Relaxed structures: Ibam SiSe2(100) on R-3m Bi2Te3(0001)

2 cells of SiSe2(100) on 7 of Bi2Te3(0001), with [011] along [41-50]; the film is strained by +4.4% and −0.7% in the plane and −3.2% along its normal. The learned potential PET-MAD placed the film on the substrate, for up to three pairs of terminations. DFT then relaxed up to 6 Å on each side of the interface, with the rest of the substrate held and the rest of the film rigid, and the same atoms of each slab alone.

The strained slab of Ibam SiSe2(100) alone (48 Se and 24 Si atoms), relaxed in r2SCAN+rVV10:
72
Lattice="-2.1966 11.4138 0 -8.7864 -7.6092 0 0 0 30.24" pbc="T T F"
Se -5.625 0.846 6.545
Se -2.33 10.36 6.543
Se -2.081 2.198 6.557
Se -7.572 4.101 6.557
Si -1.109 0.565 7.811
Si -3.856 1.518 7.811
Si -6.601 2.466 7.811
Si -9.347 3.422 7.81
Se -2.893 -0.141 9.044
Se -8.385 1.762 9.043
Se -8.118 -6.348 9.056
Se -4.823 3.162 9.057
Se -6.497 -1.608 9.488
Se -1.245 4.668 9.485
Se -6.738 6.571 9.485
Se -3.203 7.903 9.489
Si -5.52 -3.228 10.758
Si -8.266 -2.273 10.762
Si -2.225 6.282 10.757
Si -4.971 7.238 10.763
Se -7.292 -3.91 12.017
Se -3.75 -2.543 12.019
Se -9.241 -0.64 12.019
Se -3.997 5.601 12.017
Se -5.646 0.845 12.404
Se -2.102 2.217 12.403
Se -7.593 4.12 12.403
Se -2.351 10.357 12.404
Si -1.128 0.58 13.66
Si -3.873 1.53 13.668
Si -6.619 2.483 13.66
Si -9.365 3.432 13.668
Se -8.143 -6.347 14.928
Se -2.899 -0.105 14.926
Se -8.39 1.797 14.926
Se -4.848 3.164 14.928
Se -6.495 -1.587 15.312
Se -1.252 4.65 15.313
Se -6.744 6.552 15.313
Se -3.2 7.924 15.312
Si -5.521 -3.224 16.569
Si -8.266 -2.275 16.577
Si -2.226 6.287 16.569
Si -4.971 7.237 16.577
Se -7.292 -3.91 17.835
Se -3.75 -2.543 17.837
Se -9.241 -0.64 17.837
Se -3.997 5.601 17.835
Se -5.646 0.845 18.222
Se -2.102 2.217 18.221
Se -7.593 4.12 18.221
Se -2.351 10.357 18.222
Si -1.127 0.582 19.474
Si -3.873 1.53 19.48
Si -6.618 2.484 19.474
Si -9.365 3.432 19.48
Se -8.145 -6.362 20.749
Se -2.894 -0.087 20.75
Se -8.386 1.816 20.75
Se -4.85 3.15 20.749
Se -6.47 -1.589 21.186
Se -1.243 4.619 21.197
Se -6.735 6.522 21.197
Se -3.175 7.922 21.186
Si -5.502 -3.235 22.432
Si -8.248 -2.285 22.432
Si -2.207 6.277 22.432
Si -4.953 7.227 22.432
Se -7.273 -3.907 23.697
Se -3.728 -2.555 23.687
Se -9.22 -0.653 23.687
Se -3.978 5.604 23.697
